Relaxed structures: InSb/In0.875Al0.125Sb on In0.875Al0.125Sb(001)

Each layer is strained to the substrate's lattice, and an alloy is one quasirandom cell.

A superlattice of the two layers (Al3In45Sb48), relaxed in r2SCAN:
96
Lattice="9.1669 0 0 0 9.1669 0 0 0 39.1179" pbc="T T T"
In 0.004 0.004 0.793
In 4.579 0.004 0.837
In 0.004 4.58 0.833
In 4.579 4.58 0.847
Sb 2.28 0.002 2.466
Sb 6.886 0.004 2.457
Sb 2.288 4.582 2.483
Sb 6.879 4.581 2.474
In 2.288 2.288 4.117
In 6.879 2.289 4.112
In 2.288 6.879 4.114
In 6.879 6.879 4.107
Sb 4.585 2.29 5.753
Sb 9.165 2.291 5.759
Sb 4.585 6.878 5.75
Sb 9.165 6.877 5.757
In -0.001 0 7.398
In 4.584 0 7.397
In -0.001 4.584 7.398
In 4.584 4.584 7.395
Sb 2.291 0 9.037
Sb 6.875 0 9.038
Sb 2.291 4.584 9.04
Sb 6.876 4.584 9.041
In 2.289 2.289 10.681
In 6.878 2.289 10.682
In 2.289 6.878 10.681
In 6.878 6.878 10.681
Sb 0 2.283 12.33
Sb 4.583 2.289 12.317
Sb 0 6.885 12.33
Sb 4.583 6.879 12.317
In 4.584 4.584 13.95
In -0.001 0 13.994
In 4.584 0 13.962
In -0.001 4.584 13.958
Sb 2.311 0.001 15.626
Sb 6.856 0 15.628
Sb 2.295 4.583 15.588
Sb 6.871 4.584 15.591
In 2.315 2.309 17.249
In 2.315 6.859 17.248
In 6.852 2.309 17.252
In 6.852 6.859 17.253
Sb 0.001 2.293 18.851
Sb 4.582 2.385 18.936
Sb 4.58 6.782 18.941
Sb 0.003 6.874 18.855
In 0.002 0.002 20.484
In 4.581 0.003 20.48
In 0.002 4.581 20.49
Al 4.58 4.58 20.487
Sb 2.379 4.573 22.045
Sb 6.788 4.58 22.03
Sb 2.292 0.012 22.121
Sb 6.875 0.005 22.108
In 6.862 2.313 23.719
In 2.305 6.857 23.71
In 6.861 6.856 23.705
In 2.306 2.312 23.752
Sb 9.164 6.865 25.332
Sb 4.603 2.293 25.396
Sb 9.149 2.3 25.371
Sb 4.586 6.875 25.356
In 4.606 4.601 27.008
In 9.143 4.6 27.001
In 4.606 9.149 27.01
In 9.144 9.149 27.005
Sb 2.299 -0.001 28.621
Sb 2.29 4.585 28.598
Sb 6.876 4.672 28.682
Sb 6.865 9.077 28.703
In 2.312 2.305 30.242
In 6.858 2.303 30.237
In 2.31 6.863 30.245
Al 6.859 6.86 30.241
Sb 0 2.289 31.839
Sb 4.673 6.79 31.83
Sb 9.079 6.874 31.756
Sb 4.587 2.376 31.912
Al 4.602 4.603 33.42
In 9.152 4.605 33.431
In 4.601 9.145 33.424
In 9.149 9.141 33.432
Sb 2.384 4.605 34.953
Sb 6.785 4.587 34.992
Sb 2.294 9.148 35.04
Sb 6.873 9.164 35.081
In 2.31 2.317 36.628
In 6.858 2.318 36.671
In 2.31 6.852 36.666
In 6.858 6.851 36.679
Sb 0.012 2.313 38.274
Sb 4.572 2.296 38.314
Sb 0.004 6.855 38.29
Sb 4.58 6.871 38.331
